Relaxed structures from a DFT study of an adatom of Ag on free-standing monolayer 2H-MoS2

They can include metastable forms and reference structures, such as a clean host or a free molecule. Learned potentials proposed many of the starting structures, and made any amorphous part.

A slab (AgMo36S72, net moment 1 μB), relaxed in HSE06:
109
Lattice="18.902 0 0 -9.451 16.3696 0 0 0 19" pbc="T T F"
S 0 1.818 6.873
S 3.152 1.819 6.873
S 6.302 1.819 6.869
S 9.451 1.818 6.869
S 12.601 1.819 6.87
S 15.75 1.82 6.873
S -1.576 4.543 6.873
S 1.577 4.543 6.872
S 4.727 4.547 6.869
S 7.877 4.547 6.868
S 11.026 4.547 6.869
S 14.176 4.547 6.87
S -3.15 7.275 6.87
S 0 7.273 6.87
S 3.151 7.275 6.869
S 6.301 7.275 6.868
S 9.451 7.275 6.869
S 12.602 7.275 6.869
S -4.726 10.004 6.87
S -1.575 10.003 6.869
S 1.576 10.003 6.869
S 4.726 10.004 6.869
S 7.876 10.002 6.869
S 11.026 10.002 6.87
S -6.304 12.732 6.873
S -3.152 12.733 6.87
S 0 12.732 6.87
S 3.152 12.733 6.87
S 6.305 12.732 6.872
S 9.451 12.73 6.873
S -7.876 15.46 6.873
S -4.728 15.463 6.873
S -1.575 15.46 6.87
S 1.576 15.46 6.87
S 4.728 15.463 6.873
S 7.877 15.46 6.873
Mo 0 0 8.42
Mo 3.151 0.005 8.421
Mo 6.302 0.001 8.418
Mo 9.451 0 8.417
Mo 12.6 0.001 8.418
Mo 15.751 0.005 8.421
Mo 1.58 2.726 8.421
Mo 4.729 2.73 8.418
Mo 7.877 2.728 8.417
Mo 11.025 2.729 8.417
Mo 14.173 2.73 8.418
Mo 17.322 2.726 8.421
Mo -3.151 5.457 8.418
Mo 0 5.455 8.419
Mo 3.152 5.457 8.418
Mo 6.302 5.457 8.416
Mo 9.451 5.456 8.416
Mo 12.601 5.457 8.417
Mo -4.725 8.184 8.417
Mo -1.575 8.184 8.417
Mo 1.576 8.184 8.417
Mo 4.726 8.184 8.417
Mo 7.876 8.183 8.417
Mo 11.027 8.183 8.417
Mo -6.3 10.911 8.418
Mo -3.15 10.913 8.417
Mo 0 10.913 8.417
Mo 3.151 10.913 8.417
Mo 6.301 10.911 8.418
Mo 9.451 10.909 8.418
Mo -4.726 13.642 8.419
Mo -1.575 13.641 8.417
Mo 1.576 13.641 8.417
Mo 4.727 13.642 8.419
Mo 7.88 13.638 8.421
Mo 11.023 13.638 8.421
S 0 1.817 9.98
S 3.159 1.823 9.972
S 6.304 1.82 9.965
S 9.451 1.819 9.965
S 12.599 1.82 9.966
S 15.744 1.823 9.972
S -1.576 4.55 9.967
S 1.577 4.55 9.967
S 4.728 4.549 9.965
S 7.877 4.547 9.964
S 11.026 4.547 9.964
S 14.174 4.549 9.966
S -3.15 7.276 9.965
S 0.001 7.276 9.965
S 3.151 7.276 9.965
S 6.301 7.275 9.964
S 9.451 7.274 9.964
S 12.602 7.275 9.965
S -4.725 10.003 9.965
S -1.575 10.003 9.965
S 1.575 10.003 9.964
S 4.725 10.003 9.965
S 7.876 10 9.965
S 11.027 10 9.965
S -6.299 12.729 9.967
S -3.15 12.731 9.965
S 0 12.731 9.965
S 3.15 12.731 9.965
S 6.299 12.729 9.967
S 9.451 12.722 9.972
S -7.877 15.461 9.98
S -4.722 15.46 9.967
S -1.574 15.46 9.965
S 1.575 15.46 9.965
S 4.723 15.46 9.967
S 7.878 15.461 9.98
Ag -0.001 0 12.132

A slab (AgMo36S72, charge -1), relaxed in r2SCAN+rVV10:
109
Lattice="19.0338 0 0 -9.5169 16.4837 0 0 0 19" pbc="T T F"
S 0 1.817 6.934
S 3.173 1.825 6.917
S 6.345 1.831 6.913
S 9.517 1.83 6.909
S 12.689 1.831 6.911
S 15.861 1.825 6.916
S -1.583 4.57 6.922
S 1.584 4.57 6.922
S 4.756 4.579 6.913
S 7.931 4.578 6.909
S 11.104 4.579 6.909
S 14.279 4.58 6.912
S -3.17 7.327 6.918
S 0 7.325 6.919
S 3.171 7.326 6.918
S 6.343 7.327 6.912
S 9.517 7.326 6.912
S 12.692 7.328 6.913
S -4.763 10.08 6.923
S -1.586 10.073 6.92
S 1.587 10.073 6.919
S 4.765 10.08 6.922
S 7.936 10.075 6.916
S 11.1 10.075 6.916
S -6.356 12.827 6.936
S -3.18 12.822 6.924
S 0 12.819 6.918
S 3.181 12.822 6.922
S 6.357 12.828 6.934
S 9.517 12.84 6.93
S -7.947 15.558 6.929
S -4.762 15.57 6.917
S -1.586 15.564 6.913
S 1.586 15.564 6.912
S 4.763 15.571 6.915
S 7.949 15.558 6.926
Mo 6.349 0 8.469
Mo 9.517 0 8.468
Mo 12.685 0.001 8.467
Mo 1.592 2.738 8.48
Mo 4.761 2.75 8.468
Mo 7.932 2.748 8.466
Mo 11.102 2.748 8.465
Mo 14.272 2.75 8.467
Mo 17.442 2.738 8.48
Mo -3.171 5.493 8.472
Mo 0.001 5.495 8.477
Mo 3.172 5.493 8.472
Mo 6.345 5.494 8.467
Mo 9.517 5.493 8.465
Mo 12.69 5.494 8.467
Mo -4.758 8.242 8.473
Mo -1.585 8.242 8.475
Mo 1.586 8.242 8.475
Mo 4.759 8.242 8.472
Mo 7.93 8.238 8.467
Mo 11.105 8.238 8.468
Mo -3.171 10.988 8.478
Mo 0.001 10.988 8.475
Mo 3.172 10.988 8.476
Mo 6.356 10.988 8.479
Mo 9.519 10.995 8.463
Mo 12.679 10.988 8.481
Mo -4.762 13.746 8.481
Mo -1.587 13.736 8.473
Mo 1.587 13.736 8.472
Mo 4.763 13.746 8.479
Mo 7.942 13.744 8.508
Mo 11.092 13.743 8.509
Mo -6.35 16.479 8.464
Mo 6.353 16.478 8.462
Mo 9.516 16.47 8.507
S 0 1.84 10.049
S 3.182 1.828 10.033
S 6.348 1.833 10.021
S 9.517 1.834 10.023
S 12.686 1.833 10.02
S 15.852 1.828 10.032
S -1.588 4.575 10.029
S 1.589 4.575 10.03
S 4.76 4.579 10.027
S 7.934 4.577 10.023
S 11.101 4.577 10.023
S 14.274 4.578 10.026
S -3.173 7.325 10.028
S 0.001 7.327 10.033
S 3.174 7.325 10.027
S 6.346 7.325 10.026
S 9.517 7.322 10.02
S 12.689 7.324 10.027
S -4.761 10.072 10.03
S -1.584 10.072 10.033
S 1.586 10.072 10.033
S 4.763 10.073 10.029
S 7.939 10.066 10.032
S 11.096 10.066 10.034
S -6.336 12.815 10.049
S -3.173 12.823 10.031
S 0.001 12.821 10.028
S 3.175 12.824 10.029
S 6.337 12.816 10.048
S -4.755 15.577 10.035
S -1.584 15.569 10.027
S 1.586 15.569 10.026
S 4.756 15.578 10.032
S 9.517 12.836 10.089
S -7.944 15.56 10.088
S 7.945 15.56 10.088
Ag 9.51 14.659 12.091

A slab (AgMo36S72, charge -1), relaxed in r2SCAN+rVV10:
109
Lattice="19.0338 0 0 -9.5169 16.4837 0 0 0 19" pbc="T T F"
S -0.001 1.818 6.919
S 3.168 1.829 6.932
S 6.343 1.832 6.919
S 9.517 1.83 6.918
S 12.69 1.832 6.919
S 15.865 1.828 6.933
S -1.586 4.566 6.927
S 1.585 4.566 6.927
S 4.759 4.576 6.918
S 7.931 4.578 6.917
S 11.103 4.578 6.917
S 14.275 4.576 6.918
S -3.172 7.322 6.919
S 0 7.321 6.92
S 3.171 7.322 6.919
S 6.344 7.325 6.917
S 9.517 7.325 6.916
S 12.69 7.325 6.917
S -4.761 10.075 6.919
S -1.587 10.072 6.919
S 1.586 10.072 6.919
S 4.761 10.075 6.919
S 7.932 10.073 6.917
S 11.101 10.073 6.917
S -6.355 12.827 6.926
S -3.176 12.822 6.92
S 0 12.821 6.919
S 3.176 12.822 6.92
S 6.355 12.827 6.926
S 9.516 12.825 6.931
S -7.943 15.574 6.918
S -4.769 15.573 6.927
S -1.589 15.568 6.92
S 1.589 15.569 6.92
S 4.769 15.573 6.926
S 7.942 15.574 6.917
Mo -0.001 -0.001 8.491
Mo 6.344 0.004 8.477
Mo 12.689 0.005 8.477
Mo -1.572 2.735 8.486
Mo 1.572 2.735 8.485
Mo 7.929 2.747 8.474
Mo 11.104 2.747 8.474
Mo 4.767 2.752 8.474
Mo 14.266 2.752 8.474
Mo 0 5.488 8.479
Mo 3.176 5.491 8.477
Mo 6.344 5.492 8.473
Mo 9.517 5.494 8.472
Mo 12.689 5.493 8.473
Mo 15.857 5.491 8.477
Mo -4.757 8.242 8.473
Mo -1.587 8.241 8.474
Mo 1.587 8.24 8.474
Mo 4.756 8.242 8.473
Mo 7.931 8.242 8.472
Mo 11.102 8.242 8.472
Mo -3.174 10.988 8.474
Mo 0 10.988 8.474
Mo 3.173 10.988 8.474
Mo 6.349 10.986 8.475
Mo 9.517 10.978 8.472
Mo 12.684 10.986 8.476
Mo -4.763 13.738 8.478
Mo -1.587 13.737 8.475
Mo 1.586 13.737 8.475
Mo 4.763 13.738 8.478
Mo -7.934 13.753 8.485
Mo 7.933 13.755 8.485
Mo -6.362 16.476 8.485
Mo 0 16.481 8.474
Mo 6.362 16.476 8.485
S 3.175 1.832 10.046
S 6.345 1.835 10.033
S 9.517 1.832 10.03
S 12.688 1.835 10.032
S 15.858 1.832 10.046
S -1.587 4.581 10.037
S 1.587 4.581 10.037
S 4.762 4.577 10.032
S 7.932 4.579 10.028
S 11.102 4.579 10.028
S 14.271 4.577 10.033
S -3.173 7.325 10.03
S 0 7.324 10.031
S 3.172 7.325 10.03
S 6.345 7.325 10.029
S 9.517 7.324 10.027
S 12.688 7.325 10.029
S -4.759 10.073 10.029
S -1.586 10.073 10.029
S 1.586 10.073 10.029
S 4.759 10.073 10.029
S 7.934 10.069 10.031
S 11.1 10.07 10.031
S -6.343 12.818 10.036
S -3.174 12.82 10.031
S 0 12.82 10.029
S 3.174 12.821 10.031
S 6.342 12.818 10.036
S 9.516 12.816 10.045
S -4.756 15.566 10.036
S -1.587 15.567 10.03
S 1.587 15.567 10.03
S 4.756 15.566 10.036
S -0.001 1.822 10.08
S -7.938 15.571 10.079
S 7.938 15.571 10.08
Ag 9.506 16.477 12.084

A slab (AgMo36S72, charge -1), relaxed in HSE06:
109
Lattice="18.902 0 0 -9.451 16.3696 0 0 0 19" pbc="T T F"
S 0 1.803 6.881
S 3.15 1.811 6.862
S 6.3 1.818 6.855
S 9.451 1.818 6.852
S 12.603 1.818 6.855
S 15.752 1.811 6.862
S -1.572 4.538 6.866
S 1.572 4.538 6.866
S 4.722 4.547 6.856
S 7.875 4.548 6.852
S 11.027 4.548 6.851
S 14.18 4.547 6.856
S -3.149 7.276 6.861
S 0 7.274 6.863
S 3.149 7.276 6.861
S 6.299 7.278 6.856
S 9.451 7.277 6.855
S 12.603 7.278 6.856
S -4.731 10.01 6.866
S -1.576 10.004 6.864
S 1.576 10.004 6.863
S 4.732 10.01 6.866
S 7.882 10.008 6.861
S 11.02 10.008 6.861
S -6.314 12.74 6.881
S -3.159 12.734 6.867
S 0 12.73 6.862
S 3.159 12.734 6.866
S 6.314 12.74 6.881
S 9.451 12.754 6.875
S -7.895 15.449 6.875
S 7.895 15.449 6.875
S -4.732 15.463 6.862
S -1.576 15.457 6.856
S 1.577 15.457 6.856
S 4.732 15.463 6.861
Mo 6.303 0.001 8.404
Mo 9.451 0 8.402
Mo 12.599 0.001 8.403
Mo 1.581 2.72 8.417
Mo 4.728 2.73 8.403
Mo 7.877 2.729 8.399
Mo 11.025 2.729 8.399
Mo 14.174 2.73 8.403
Mo 17.321 2.72 8.416
Mo -3.15 5.456 8.407
Mo 0 5.456 8.413
Mo 3.15 5.456 8.407
Mo 6.301 5.457 8.402
Mo 9.451 5.455 8.399
Mo 12.602 5.457 8.401
Mo -4.726 8.185 8.407
Mo -1.575 8.185 8.41
Mo 1.575 8.185 8.41
Mo 4.726 8.185 8.407
Mo 7.876 8.182 8.403
Mo 11.027 8.182 8.403
Mo -3.15 10.913 8.413
Mo 0 10.913 8.41
Mo 3.151 10.913 8.412
Mo 6.311 10.912 8.416
Mo 9.451 10.922 8.401
Mo 12.592 10.912 8.416
Mo -1.576 13.641 8.408
Mo 1.576 13.641 8.408
Mo 7.889 13.649 8.448
Mo 11.013 13.649 8.448
Mo -4.729 13.651 8.417
Mo 4.729 13.651 8.416
Mo -6.309 16.365 8.402
Mo 6.309 16.365 8.402
Mo 9.451 16.354 8.448
S 6.304 1.821 9.948
S 9.451 1.821 9.948
S 12.598 1.821 9.947
S 7.878 4.546 9.948
S 11.024 4.546 9.948
S 9.451 7.272 9.947
S 0 1.83 9.977
S 3.16 1.815 9.962
S 15.742 1.815 9.961
S -1.578 4.545 9.957
S 1.578 4.545 9.957
S 4.727 4.547 9.953
S 14.175 4.547 9.953
S -3.152 7.275 9.955
S 0 7.276 9.959
S 3.152 7.275 9.955
S 6.302 7.274 9.953
S 12.6 7.274 9.952
S -4.729 10.002 9.957
S -1.574 10.003 9.959
S 1.575 10.003 9.959
S 4.729 10.003 9.957
S 7.884 9.997 9.961
S 11.018 9.997 9.961
S -6.291 12.726 9.977
S -3.151 12.735 9.958
S 0 12.733 9.955
S 3.151 12.735 9.957
S 6.291 12.726 9.977
S 9.451 12.754 10.022
S -7.895 15.449 10.022
S 7.895 15.449 10.022
S -4.723 15.47 9.962
S -1.574 15.462 9.953
S 1.575 15.462 9.953
S 4.724 15.47 9.961
Ag 9.451 14.55 12.149

A slab (AgMo36S72, charge -1), relaxed in HSE06:
109
Lattice="18.902 0 0 -9.451 16.3696 0 0 0 19" pbc="T T F"
S 0 1.808 6.854
S 3.149 1.818 6.856
S 6.299 1.82 6.853
S 9.451 1.817 6.851
S 12.603 1.82 6.853
S 15.753 1.818 6.856
S -1.574 4.536 6.861
S 1.574 4.536 6.861
S 4.726 4.545 6.853
S 7.876 4.547 6.851
S 11.026 4.547 6.851
S 14.176 4.545 6.853
S -3.149 7.273 6.854
S 0 7.272 6.854
S 3.149 7.273 6.854
S 6.299 7.276 6.851
S 9.451 7.275 6.851
S 12.603 7.276 6.851
S -4.727 10.005 6.854
S -1.575 10.003 6.853
S 1.575 10.003 6.853
S 4.727 10.005 6.854
S 7.878 10.004 6.853
S 11.024 10.004 6.853
S -6.31 12.738 6.86
S -3.153 12.733 6.853
S 0 12.732 6.853
S 3.153 12.733 6.853
S 6.31 12.738 6.861
S 9.451 12.733 6.856
S -7.885 15.465 6.853
S -4.736 15.464 6.86
S -1.577 15.46 6.853
S 1.577 15.46 6.853
S 4.736 15.464 6.86
S 7.885 15.465 6.853
Mo 0 0 8.416
Mo 3.138 0.01 8.406
Mo 6.3 0.002 8.401
Mo 9.451 0.001 8.399
Mo 12.602 0.002 8.401
Mo 15.764 0.01 8.406
Mo 1.578 2.712 8.406
Mo 4.726 2.729 8.4
Mo 7.878 2.728 8.398
Mo 11.024 2.728 8.399
Mo 14.176 2.729 8.4
Mo 17.324 2.712 8.407
Mo 0 5.456 8.406
Mo 3.152 5.455 8.402
Mo 6.302 5.458 8.399
Mo 9.451 5.456 8.398
Mo 12.6 5.458 8.399
Mo 15.75 5.455 8.402
Mo -4.726 8.184 8.4
Mo -1.573 8.184 8.401
Mo 1.573 8.184 8.401
Mo 4.726 8.184 8.4
Mo 7.875 8.183 8.399
Mo 11.027 8.183 8.399
Mo -3.15 10.915 8.4
Mo 0 10.913 8.4
Mo 3.15 10.915 8.401
Mo 6.302 10.912 8.401
Mo 9.451 10.912 8.4
Mo 12.6 10.912 8.401
Mo -4.726 13.641 8.405
Mo -1.576 13.64 8.4
Mo 1.576 13.64 8.4
Mo 4.726 13.641 8.405
Mo 7.891 13.647 8.406
Mo 11.011 13.647 8.406
S 6.302 1.821 9.948
S 9.451 1.819 9.948
S 12.6 1.821 9.948
S 1.574 4.544 9.95
S 4.729 4.547 9.948
S 7.877 4.547 9.946
S 11.025 4.547 9.946
S 14.173 4.547 9.948
S -3.15 7.274 9.948
S 0 7.276 9.95
S 3.15 7.274 9.948
S 6.301 7.275 9.948
S 9.451 7.274 9.946
S 12.601 7.275 9.948
S -4.726 10.005 9.947
S -1.575 10.004 9.948
S 1.575 10.004 9.948
S 4.726 10.005 9.948
S 7.878 10.001 9.948
S 11.024 10.001 9.948
S -6.302 12.734 9.949
S -3.15 12.732 9.949
S 0 12.732 9.947
S 3.15 12.732 9.949
S 6.302 12.734 9.95
S -4.729 15.46 9.949
S -1.576 15.46 9.947
S 1.576 15.46 9.947
S 4.729 15.46 9.949
S 0 1.803 9.993
S 3.159 1.823 9.966
S 15.743 1.823 9.967
S -1.574 4.544 9.95
S 9.451 12.722 9.967
S -7.89 15.468 9.993
S 7.89 15.468 9.993
Ag 9.45 16.366 12.149

A slab (AgMo36S72, charge -2, net moment 1 μB), relaxed in r2SCAN+rVV10:
109
Lattice="19.0338 0 0 -9.5169 16.4837 0 0 0 19" pbc="T T F"
S -0.013 1.821 6.916
S 3.159 1.832 6.895
S 6.33 1.838 6.89
S 9.504 1.837 6.886
S 12.678 1.838 6.89
S 15.849 1.832 6.896
S -1.596 4.576 6.9
S 1.57 4.576 6.9
S 4.743 4.585 6.89
S 7.918 4.587 6.886
S 11.09 4.587 6.886
S 14.265 4.585 6.89
S -3.186 7.335 6.895
S -0.013 7.331 6.896
S 3.16 7.335 6.895
S 6.33 7.337 6.89
S 9.504 7.335 6.89
S 12.678 7.337 6.891
S -4.779 10.088 6.901
S -1.6 10.082 6.896
S 1.574 10.082 6.896
S 4.753 10.088 6.901
S 7.924 10.086 6.899
S 11.084 10.086 6.899
S -6.372 12.837 6.917
S -3.197 12.831 6.901
S -0.013 12.827 6.895
S 3.171 12.831 6.901
S 6.346 12.837 6.917
S 9.504 12.847 6.913
S -7.961 15.565 6.913
S -4.778 15.577 6.897
S -1.6 15.573 6.89
S 1.574 15.573 6.89
S 4.753 15.577 6.897
S 7.936 15.565 6.913
Mo 3.152 0.004 8.444
Mo 6.334 0.007 8.444
Mo 9.504 0.008 8.442
Mo 12.674 0.007 8.444
Mo 15.856 0.003 8.444
Mo 4.747 2.756 8.443
Mo 7.919 2.755 8.439
Mo 11.089 2.755 8.439
Mo 14.261 2.756 8.444
Mo 3.159 5.5 8.446
Mo 6.332 5.502 8.442
Mo 9.504 5.501 8.44
Mo 12.676 5.502 8.442
Mo 15.849 5.5 8.447
Mo -1.599 8.25 8.448
Mo 1.573 8.25 8.448
Mo 7.918 8.246 8.445
Mo 11.09 8.246 8.445
Mo 4.747 8.25 8.447
Mo 14.261 8.25 8.448
Mo -0.013 10.996 8.449
Mo 9.504 11.006 8.446
Mo -1.6 13.745 8.447
Mo 1.574 13.745 8.447
Mo 1.58 2.745 8.457
Mo 17.428 2.745 8.457
Mo -0.013 5.501 8.451
Mo -3.186 10.997 8.452
Mo 3.16 10.997 8.452
Mo 6.342 10.998 8.459
Mo 12.666 10.998 8.46
Mo -4.778 13.753 8.459
Mo 4.752 13.753 8.459
Mo 7.931 13.751 8.49
Mo 11.077 13.751 8.49
Mo 9.504 16.476 8.489
S -0.013 1.848 10.025
S 3.17 1.837 10.009
S 6.334 1.841 9.993
S 9.504 1.841 9.994
S 12.674 1.841 9.994
S 15.838 1.837 10.009
S -1.6 4.584 10.003
S 1.575 4.584 10.002
S 4.747 4.585 9.998
S 7.921 4.585 9.994
S 11.087 4.585 9.994
S 14.261 4.585 9.999
S -3.187 7.333 9.999
S -0.013 7.333 10.003
S 3.161 7.333 9.999
S 6.332 7.332 10
S 9.504 7.328 9.995
S 12.676 7.332 10
S -4.774 10.079 10.004
S -1.597 10.081 10.004
S 1.571 10.08 10.004
S 4.748 10.079 10.004
S 7.925 10.074 10.01
S 11.083 10.074 10.01
S -6.349 12.825 10.028
S -3.187 12.832 10.004
S -0.013 12.828 10
S 3.161 12.832 10.004
S 6.323 12.825 10.028
S -4.769 15.585 10.009
S -1.597 15.578 9.999
S 1.571 15.578 9.999
S 4.743 15.584 10.009
S 9.504 12.841 10.067
S -7.955 15.57 10.064
S 7.929 15.57 10.064
Ag 9.506 14.664 12.114

A slab (AgMo36S72, charge -2, net moment 3 μB), relaxed in r2SCAN+rVV10:
109
Lattice="19.0338 0 0 -9.5169 16.4837 0 0 0 19" pbc="T T F"
S 0.001 1.825 6.918
S 3.174 1.829 6.912
S 6.346 1.828 6.908
S 9.518 1.828 6.907
S 12.691 1.828 6.908
S 15.862 1.828 6.912
S -1.584 4.573 6.913
S 1.587 4.573 6.913
S 4.759 4.576 6.909
S 7.932 4.576 6.907
S 11.105 4.576 6.907
S 14.278 4.576 6.909
S -3.17 7.323 6.91
S 0.002 7.322 6.911
S 3.173 7.323 6.91
S 6.345 7.323 6.909
S 9.518 7.323 6.908
S 12.692 7.323 6.908
S -4.759 10.072 6.912
S -1.585 10.07 6.911
S 1.588 10.071 6.911
S 4.762 10.072 6.913
S 7.933 10.069 6.912
S 11.104 10.069 6.912
S -6.346 12.819 6.917
S -3.173 12.818 6.912
S 0.002 12.817 6.91
S 3.176 12.818 6.913
S 6.349 12.819 6.918
S 9.518 12.818 6.92
S -7.93 15.565 6.921
S -4.757 15.566 6.912
S -1.585 15.564 6.908
S 1.588 15.564 6.908
S 4.76 15.566 6.912
S 7.933 15.565 6.921
Mo 3.18 0.001 8.463
Mo 15.856 0.001 8.463
Mo 1.589 2.743 8.466
Mo 4.762 2.746 8.461
Mo 7.933 2.745 8.458
Mo 11.104 2.745 8.458
Mo 14.275 2.746 8.461
Mo 17.448 2.743 8.466
Mo -3.171 5.492 8.461
Mo 0.001 5.492 8.463
Mo 3.174 5.492 8.461
Mo 6.346 5.491 8.459
Mo 9.518 5.491 8.458
Mo 12.691 5.491 8.459
Mo -4.757 8.238 8.461
Mo -1.584 8.239 8.462
Mo 1.588 8.239 8.462
Mo 4.76 8.238 8.461
Mo 7.931 8.236 8.461
Mo 11.105 8.236 8.46
Mo -3.171 10.986 8.463
Mo 0.001 10.986 8.461
Mo 3.174 10.986 8.463
Mo 6.348 10.985 8.466
Mo 9.518 10.978 8.462
Mo 12.689 10.985 8.466
Mo -7.929 13.733 8.473
Mo -4.757 13.735 8.466
Mo -1.584 13.733 8.461
Mo 1.587 13.733 8.461
Mo 4.76 13.735 8.466
Mo 7.932 13.733 8.473
Mo -9.515 16.481 8.474
Mo -3.168 16.481 8.461
Mo 0.001 16.481 8.459
Mo 3.171 16.481 8.461
S 0.002 1.833 10.023
S 3.179 1.832 10.016
S 6.349 1.83 10.011
S 9.518 1.829 10.01
S 12.688 1.83 10.011
S 15.857 1.833 10.016
S -1.586 4.577 10.014
S 1.589 4.577 10.014
S 4.762 4.577 10.012
S 7.933 4.575 10.01
S 11.104 4.575 10.01
S 14.275 4.577 10.012
S -3.171 7.323 10.012
S 0.001 7.324 10.013
S 3.174 7.323 10.013
S 6.346 7.321 10.012
S 9.518 7.32 10.011
S 12.691 7.321 10.012
S -4.757 10.069 10.014
S -1.584 10.07 10.013
S 1.587 10.07 10.013
S 4.759 10.069 10.014
S 7.932 10.063 10.016
S 11.105 10.063 10.016
S -6.339 12.815 10.022
S -3.169 12.818 10.014
S 0.001 12.818 10.012
S 3.172 12.818 10.014
S 6.342 12.815 10.022
S 9.519 12.817 10.027
S -7.929 15.565 10.027
S -4.751 15.567 10.016
S -1.583 15.565 10.012
S 1.586 15.565 10.012
S 4.754 15.567 10.016
S 7.932 15.565 10.027
Ag 9.514 14.639 12.093

A slab (AgMo36S72, charge +1), relaxed in HSE06:
109
Lattice="18.902 0 0 -9.451 16.3696 0 0 0 19" pbc="T T F"
S 0 1.822 6.968
S 3.156 1.817 6.974
S 6.303 1.82 6.97
S 9.451 1.82 6.968
S 12.6 1.82 6.97
S 15.746 1.817 6.974
S -1.577 4.546 6.966
S 1.577 4.546 6.966
S 4.728 4.546 6.967
S 7.877 4.546 6.968
S 11.025 4.546 6.968
S 14.174 4.546 6.967
S -3.152 7.274 6.963
S 0 7.274 6.962
S 3.152 7.274 6.964
S 6.303 7.273 6.967
S 9.451 7.273 6.97
S 12.599 7.274 6.967
S -4.728 10.003 6.966
S -1.576 10.004 6.962
S 1.576 10.004 6.962
S 4.728 10.002 6.966
S 7.881 10 6.974
S 11.021 10 6.974
S -6.297 12.73 6.968
S -3.15 12.734 6.966
S 0 12.734 6.963
S 3.151 12.734 6.966
S 6.298 12.73 6.968
S 9.451 12.72 6.978
S -7.866 15.466 6.978
S -4.724 15.466 6.974
S -1.574 15.463 6.967
S 1.575 15.463 6.967
S 4.725 15.466 6.974
S 7.866 15.466 6.978
Mo 0 0.007 8.515
Mo 3.162 0.007 8.532
Mo 6.305 0.002 8.52
Mo 9.451 0.001 8.516
Mo 12.597 0.001 8.52
Mo 15.741 0.006 8.532
Mo -1.576 2.729 8.518
Mo 1.577 2.729 8.518
Mo 4.729 2.731 8.52
Mo 7.877 2.729 8.518
Mo 11.025 2.729 8.517
Mo 14.173 2.731 8.52
Mo -3.152 5.457 8.514
Mo 0 5.457 8.512
Mo 3.152 5.457 8.514
Mo 6.302 5.456 8.516
Mo 9.451 5.455 8.518
Mo 12.6 5.456 8.516
Mo -4.726 8.183 8.514
Mo -1.575 8.185 8.51
Mo 1.576 8.185 8.51
Mo 4.726 8.183 8.514
Mo 7.875 8.18 8.52
Mo 11.027 8.18 8.52
Mo -6.3 10.911 8.518
Mo -3.15 10.913 8.512
Mo 0 10.913 8.51
Mo 3.15 10.913 8.512
Mo 6.301 10.911 8.518
Mo 9.451 10.9 8.532
Mo -7.87 13.638 8.515
Mo -4.724 13.642 8.518
Mo -1.574 13.642 8.514
Mo 1.574 13.642 8.514
Mo 4.724 13.642 8.518
Mo 7.87 13.638 8.515
S 0 1.826 10.064
S 3.156 1.832 10.07
S 6.306 1.821 10.068
S 9.451 1.819 10.066
S 12.597 1.821 10.068
S 15.746 1.832 10.07
S 7.876 4.547 10.066
S 11.026 4.547 10.066
S -1.575 4.552 10.062
S 1.576 4.552 10.062
S 4.727 4.552 10.065
S 14.176 4.552 10.065
S -3.149 7.276 10.06
S 0 7.277 10.058
S 3.149 7.276 10.06
S 6.297 7.272 10.065
S 9.451 7.27 10.068
S 12.605 7.272 10.065
S -4.721 10.001 10.062
S -1.574 10.003 10.058
S 1.574 10.003 10.058
S 4.722 10.001 10.062
S 7.868 9.992 10.07
S 11.034 9.992 10.07
S -6.294 12.728 10.064
S -3.146 12.73 10.062
S 0 12.73 10.06
S 3.146 12.73 10.062
S 6.295 12.728 10.064
S 9.451 12.736 10.064
S -7.88 15.458 10.064
S -4.711 15.459 10.07
S -1.57 15.459 10.065
S 1.571 15.459 10.065
S 4.712 15.459 10.07
S 7.88 15.458 10.064
Ag 9.454 14.548 12.038
